Relaxed surfaces of W3Zn5Al10 (P321)

Miller indices refer to the conventional cell with roughly a = 4.8 Å, c = 13.1 Å. A slab's termination, or an adsorbate's site, needn't be the most stable one. Unless it was free, the lattice is the bulk crystal's, which may come from another functional.

A (0001) slab (10 Al, 3 W and 5 Zn atoms), relaxed in RPBE with the first 6 atoms held:
18
Lattice="4.9885 0 0 -2.4943 4.3202 0 0 0 25.8611" pbc="T T F"
Al 1.635 0.058 11.818
Al 4.121 1.388 11.818
Al 1.726 2.875 11.818
Zn 0 2.88 13.862
W 0 0 13.961
Zn 2.494 1.44 14.06
Zn 0.723 1.473 7.362
Zn -1.58 2.958 7.362
Zn 0.857 4.209 7.362
Al 0 0 9.5
Al 0 2.88 9.623
W 2.494 1.44 9.673
Al -0.783 1.438 16.127
Al 1.641 2.924 16.127
Al -0.858 4.279 16.127
W 0 2.88 18.206
Al 2.494 1.44 18.414
Al 0 0 18.511

A (0001) slab with H added as an adsorbate (10 Al, 1 H, 3 W and 5 Zn atoms), relaxed in RPBE with the first 12 atoms held:
19
Lattice="4.9885 0 0 -2.4943 4.3202 0 0 0 25.8611" pbc="T T F"
Zn 0.723 1.473 6.112
Zn -1.58 2.958 6.112
Zn 0.857 4.209 6.112
Al 0 0 8.25
W 2.494 1.44 8.423
Al 0 2.88 8.373
Al 1.635 0.058 10.568
Al 4.121 1.388 10.568
Al 1.726 2.875 10.568
Zn 0 2.88 12.612
W 0 0 12.711
Zn 2.494 1.44 12.81
Al -0.777 1.443 14.862
Al 1.633 2.926 14.862
Al -0.856 4.272 14.862
W 0 2.88 17.028
Al 2.494 1.44 17.177
Al 0 0 17.291
H 0 2.88 18.79

A (0001) slab with H added as an adsorbate (10 Al, 1 H, 3 W and 5 Zn atoms), relaxed in RPBE with the first 12 atoms held:
19
Lattice="4.9885 0 0 -2.4943 4.3202 0 0 0 25.8611" pbc="T T F"
Zn 0.723 1.473 6.112
Zn -1.58 2.958 6.112
Zn 0.857 4.209 6.112
Al 0 0 8.25
W 2.494 1.44 8.423
Al 0 2.88 8.373
Al 1.635 0.058 10.568
Al 4.121 1.388 10.568
Al 1.726 2.875 10.568
Zn 0 2.88 12.612
W 0 0 12.711
Zn 2.494 1.44 12.81
Al -0.769 1.427 14.861
Al 1.664 2.927 14.899
Al -0.84 4.281 14.865
W -0.011 2.904 16.984
Al 2.54 1.462 17.13
Al -2.485 4.318 17.302
H 1.047 3.34 18.384
